Relaxed structures from a DFT study of an adatom of H on the S face on free-standing monolayer WSSe (Janus 2H)

They can include metastable forms and reference structures, such as a clean host or a free molecule. Learned potentials proposed many of the starting structures, and made any amorphous part.

A slab (HS36Se36W36, charge +1), relaxed in rev-vdW-DF2:
109
Lattice="19.4273 0 0 -9.7137 16.8245 0 0 0 19" pbc="T T F"
Se 0.005 1.878 7.246
Se 3.24 1.871 7.244
Se 6.477 1.871 7.235
Se 9.713 1.871 7.235
Se 12.95 1.871 7.245
Se 16.184 1.878 7.246
Se -1.619 4.674 7.244
Se 1.622 4.676 7.239
Se 4.859 4.674 7.235
Se 8.095 4.674 7.234
Se 11.331 4.673 7.235
Se 14.567 4.676 7.239
Se -3.238 7.477 7.235
Se 0 7.478 7.235
Se 3.239 7.477 7.235
Se 6.477 7.476 7.235
Se 9.713 7.476 7.235
Se 12.951 7.477 7.235
Se -4.857 10.281 7.235
Se -1.619 10.282 7.234
Se 1.62 10.281 7.235
Se 4.857 10.278 7.239
Se 8.095 10.28 7.244
Se 11.333 10.278 7.239
Se -6.476 13.086 7.244
Se -3.238 13.086 7.235
Se 0 13.086 7.235
Se 3.238 13.086 7.244
Se 6.471 13.077 7.246
Se 9.718 13.077 7.246
Se -8.085 15.89 7.245
Se -4.853 15.891 7.238
Se -1.619 15.891 7.235
Se 1.615 15.892 7.239
Se 4.847 15.89 7.246
Se 8.095 15.89 7.312
W 0.056 0.033 8.975
W 3.248 -0.001 8.961
W 6.479 0.003 8.952
W 9.711 0.003 8.953
W 12.942 -0.001 8.963
W 16.133 0.033 8.976
W -1.619 2.804 8.964
W 1.623 2.814 8.962
W 4.862 2.807 8.954
W 8.095 2.805 8.951
W 11.328 2.807 8.955
W 14.566 2.813 8.963
W -3.241 5.611 8.955
W 0.003 5.611 8.955
W 3.242 5.61 8.952
W 6.477 5.608 8.951
W 9.713 5.608 8.951
W 12.948 5.61 8.953
W -4.857 8.412 8.951
W -1.619 8.412 8.951
W 1.62 8.412 8.951
W 4.858 8.408 8.953
W 8.095 8.407 8.954
W 11.332 8.408 8.953
W -6.475 11.212 8.955
W -3.238 11.217 8.951
W 0 11.216 8.951
W 3.237 11.212 8.955
W 6.47 11.209 8.962
W 9.72 11.209 8.962
W -8.095 14.021 8.964
W -4.853 14.022 8.954
W -1.619 14.021 8.951
W 1.615 14.022 8.955
W 4.857 14.021 8.964
W 8.095 13.956 8.975
S 8.095 15.89 10.393
S 0.012 1.898 10.515
S 3.248 1.875 10.5
S 6.48 1.871 10.495
S 9.71 1.872 10.496
S 12.941 1.875 10.501
S 16.178 1.898 10.515
S -1.619 4.682 10.497
S 1.625 4.685 10.499
S 4.861 4.676 10.495
S 8.095 4.673 10.493
S 11.329 4.676 10.496
S 14.564 4.685 10.499
S -3.238 7.481 10.494
S 0.001 7.481 10.494
S 3.238 7.478 10.494
S 6.476 7.473 10.495
S 9.714 7.473 10.496
S 12.951 7.478 10.494
S -4.854 10.28 10.494
S -1.619 10.282 10.492
S 1.617 10.28 10.494
S 4.851 10.271 10.499
S 8.095 10.27 10.5
S 11.339 10.271 10.499
S -6.469 13.082 10.497
S -3.235 13.085 10.494
S -0.003 13.085 10.494
S 3.231 13.082 10.497
S 6.458 13.062 10.515
S 9.732 13.062 10.515
S -8.065 15.886 10.515
S -4.844 15.89 10.498
S -1.619 15.89 10.494
S 1.606 15.89 10.499
S 4.827 15.886 10.515
H 8.095 15.89 11.766

A slab (HS36Se36W36, net moment 1 μB), relaxed in rev-vdW-DF2:
109
Lattice="19.4273 0 0 -9.7137 16.8245 0 0 0 19" pbc="T T F"
Se -0.002 1.863 7.318
Se 3.234 1.867 7.307
Se 6.474 1.867 7.302
Se 9.715 1.867 7.302
Se 12.955 1.866 7.307
Se 16.191 1.862 7.318
Se -1.619 4.673 7.301
Se 1.618 4.672 7.3
Se 4.855 4.669 7.297
Se 8.095 4.669 7.295
Se 11.334 4.669 7.297
Se 14.572 4.672 7.3
Se -3.237 7.478 7.296
Se -0.001 7.478 7.296
Se 3.236 7.476 7.293
Se 6.475 7.473 7.289
Se 9.715 7.473 7.289
Se 12.954 7.476 7.293
Se -4.856 10.285 7.295
Se -1.619 10.285 7.297
Se 1.618 10.285 7.295
Se 4.852 10.277 7.288
Se 8.095 10.276 7.285
Se 11.337 10.277 7.287
Se -6.481 13.093 7.304
Se -3.239 13.09 7.301
Se 0.001 13.09 7.302
Se 3.243 13.093 7.304
Se 6.469 13.076 7.275
Se 9.72 13.076 7.275
Se -8.106 15.896 7.319
Se -4.863 15.892 7.308
Se -1.619 15.891 7.304
Se 1.625 15.892 7.308
Se 4.868 15.896 7.32
Se 8.095 15.902 7.336
W 3.235 0.002 9.028
W 6.475 0 9.019
W 9.714 0 9.019
W 12.954 0.002 9.028
W -1.619 2.814 9.027
W 1.622 2.811 9.022
W 4.857 2.804 9.017
W 8.095 2.804 9.014
W 11.333 2.804 9.017
W 14.567 2.811 9.023
W -3.238 5.612 9.014
W 0 5.612 9.014
W 3.238 5.61 9.011
W 6.476 5.607 9.008
W 9.714 5.607 9.008
W 12.951 5.61 9.011
W -4.857 8.414 9.009
W -1.619 8.415 9.011
W 1.62 8.414 9.009
W 4.857 8.411 9.005
W 8.095 8.408 9.002
W 11.332 8.411 9.005
W -3.239 11.218 9.013
W 0.001 11.218 9.013
W 3.24 11.215 9.009
W 6.473 11.209 8.999
W 9.717 11.209 8.999
W 12.949 11.215 9.009
W -4.858 14.02 9.019
W -1.619 14.02 9.017
W 1.62 14.02 9.019
W 4.872 14.018 9.019
W 8.094 13.986 8.969
W 11.318 14.018 9.019
W -0.006 0.012 9.056
W 16.196 0.012 9.056
S 3.24 7.481 10.55
S 6.477 7.478 10.547
S 9.713 7.478 10.547
S 12.95 7.481 10.55
S 4.86 10.278 10.548
S 8.095 10.277 10.539
S 11.33 10.278 10.548
S 6.491 13.077 10.545
S 9.697 13.078 10.544
S 0.005 1.894 10.573
S 3.241 1.875 10.565
S 6.477 1.871 10.559
S 9.713 1.871 10.558
S 12.949 1.875 10.565
S 16.184 1.895 10.574
S -1.619 4.687 10.562
S 1.622 4.685 10.558
S 4.858 4.677 10.553
S 8.095 4.676 10.552
S 11.331 4.677 10.553
S 14.568 4.685 10.558
S -3.239 7.483 10.553
S 0.001 7.483 10.553
S -4.859 10.282 10.552
S -1.619 10.283 10.553
S 1.621 10.282 10.552
S -6.483 13.082 10.554
S -3.239 13.084 10.558
S 0 13.084 10.558
S 3.245 13.081 10.554
S -8.088 15.88 10.572
S -4.855 15.888 10.562
S -1.619 15.889 10.56
S 1.617 15.888 10.562
S 4.85 15.88 10.572
S 8.095 16.021 10.702
H 17.811 0.203 11.725

A slab (HS36Se36W36, charge -1), relaxed in rev-vdW-DF2:
109
Lattice="19.4273 0 0 -9.7137 16.8245 0 0 0 19" pbc="T T F"
Se 6.464 13.072 7.245
Se 9.725 13.073 7.245
Se -0.009 1.846 7.347
Se 16.198 1.846 7.347
Se 3.228 1.865 7.319
Se 6.472 1.865 7.314
Se 9.718 1.865 7.314
Se 12.961 1.865 7.319
Se -1.619 4.665 7.314
Se 1.614 4.668 7.309
Se 4.852 4.666 7.307
Se 8.095 4.666 7.303
Se 11.337 4.666 7.307
Se 14.576 4.668 7.309
Se -3.236 7.475 7.305
Se -0.002 7.475 7.305
Se 3.233 7.473 7.298
Se 6.473 7.469 7.289
Se 9.717 7.469 7.289
Se 12.956 7.473 7.298
Se -4.854 10.284 7.297
Se -1.619 10.284 7.303
Se 1.616 10.284 7.297
Se 4.849 10.275 7.28
Se 8.095 10.271 7.272
Se 11.34 10.276 7.28
Se -6.48 13.097 7.3
Se -3.238 13.091 7.308
Se 0 13.09 7.308
Se 3.242 13.097 7.3
Se -8.117 15.902 7.326
Se -4.872 15.893 7.32
Se -1.619 15.891 7.315
Se 1.634 15.893 7.32
Se 4.88 15.902 7.326
Se 8.095 15.925 7.298
W 8.093 14.011 8.907
W 3.228 0.005 9.04
W 12.961 0.005 9.039
W -1.619 2.818 9.049
W 1.623 2.813 9.035
W 4.854 2.802 9.028
W 8.095 2.802 9.024
W 11.336 2.802 9.028
W 14.566 2.814 9.035
W -3.237 5.611 9.026
W -0.001 5.611 9.026
W 3.235 5.611 9.019
W 6.475 5.608 9.013
W 9.715 5.608 9.013
W 12.954 5.611 9.019
W -4.857 8.415 9.013
W -1.619 8.415 9.018
W 1.619 8.415 9.013
W 4.857 8.413 9.004
W 8.095 8.408 8.996
W 11.332 8.414 9.004
W -3.239 11.217 9.017
W 0.001 11.217 9.017
W 3.241 11.216 9.005
W 6.474 11.214 8.979
W 9.715 11.214 8.979
W 12.948 11.216 9.005
W -4.861 14.016 9.024
W -1.619 14.019 9.026
W 1.622 14.016 9.023
W 4.884 14.005 9.005
W 11.306 14.006 9.006
W -3.241 16.822 9.03
W 0.003 16.822 9.029
W 6.532 16.811 9.091
W 9.658 16.812 9.09
S 6.478 7.483 10.546
S 9.711 7.483 10.546
S 4.867 10.289 10.54
S 8.095 10.285 10.522
S 11.322 10.289 10.54
S -6.495 13.081 10.55
S 3.257 13.08 10.549
S 6.523 13.097 10.521
S 9.665 13.098 10.52
S 0.003 1.893 10.59
S 3.237 1.875 10.578
S 6.476 1.869 10.568
S 9.714 1.869 10.568
S 12.953 1.875 10.578
S 16.187 1.893 10.59
S -1.619 4.693 10.578
S 1.622 4.687 10.571
S 4.858 4.679 10.559
S 8.095 4.678 10.557
S 11.332 4.679 10.559
S 14.567 4.687 10.572
S -3.24 7.486 10.56
S 0.002 7.486 10.56
S 3.242 7.486 10.553
S 12.947 7.486 10.553
S -4.864 10.285 10.553
S -1.619 10.284 10.559
S 1.626 10.285 10.553
S -3.24 13.081 10.565
S 0.002 13.081 10.565
S -8.1 15.865 10.573
S -4.862 15.884 10.569
S -1.619 15.886 10.569
S 1.624 15.883 10.569
S 4.862 15.864 10.572
S 8.095 16.104 10.835
H 17.811 0.408 11.755
